Computed properties of SnBi4Se7 (P-3m1)

This crystal was modelled from SnBi4S7 (P-3m1; itself a constructed crystal) by replacing S by Se.

Method
r2SCAN+rVV10: meta-GGA DFT (our DFT code), gave the structure
HSE06: hybrid DFT (our DFT code), at the r2SCAN+rVV10 geometry
rVV10: plane-wave DFT (our DFT code), relaxed for itself
HISS+SOC: hybrid DFT (our DFT code), at the r2SCAN+rVV10 geometry

Computing times, on virtual CPUs of a shared AMD EPYC server
Method | k-points | One run
r2SCAN+rVV10 (our DFT code) | 7×7×1 | 37 s on 2 CPUs
r2SCAN+rVV10 (VASP) | 7×7×1 | not given
rVV10 (our DFT code) | 7×7×1 | 41 s on 1 CPU
revTPSS (VASP) | 7×7×1 | not given
HLE17 (VASP) | 7×7×1 | not given
HSE06 (our DFT code) | 7×7×1 | 84 s on 4 CPUs
HISS+SOC (our DFT code) | 4×4×1 | 5.3 min on 6 CPUs
One run is the wall time to compute the 12-atom cell from scratch, at fixed geometry with those k-points, plus any analysis of its bands, orbitals and charges, which differs between methods.

HISS is a doubly range-separated hybrid on PBE, with exact exchange only at middle range.

Structure
data_SnBi4Se7
_symmetry_space_group_name_H-M 'P-3m1'
_symmetry_Int_Tables_number 164
_cell_length_a 4.157
_cell_length_b 4.157
_cell_length_c 22.96
_cell_angle_alpha 90
_cell_angle_beta 90
_cell_angle_gamma 120
loop_
_atom_site_label
_atom_site_fract_x
_atom_site_fract_y
_atom_site_fract_z
Se1 0 0 0.5
Se2 0 0 0.2284
Se3 0.6667 0.3333 0.3486
Se4 0.6667 0.3333 0.0765
Sn1 0 0 0
Bi1 0.3333 0.6667 0.1614
Bi2 0.3333 0.6667 0.4161

Sn has 6 Se at 2.97 Å; Bi has 6 Se at 2.85 to 3.09 Å.

Properties
Band gap (eV): r2SCAN+rVV10 gives 0.55, HSE06 gives 0.73, rVV10 gives 0.16, HISS+SOC gives 0.16
Formation energy (eV/atom): r2SCAN+rVV10 gives −0.438, rVV10 gives −0.400
Volume per atom (Å³): r2SCAN+rVV10 gives 28.64, rVV10 gives 29.68
Bulk modulus (GPa): rVV10 gives 40
Harmonic-mean electron mass (m_e): r2SCAN+rVV10 gives 0.168, HSE06 gives 0.162
Harmonic-mean hole mass (m_e): r2SCAN+rVV10 gives 0.30, HSE06 gives 0.30

In r2SCAN+rVV10 the gap is direct; the valence edge is mainly Se p; the conduction edge is mainly Bi p and Se s.

Stability
At 0 K, r2SCAN+rVV10 finds no imaginary vibration at the zone centre.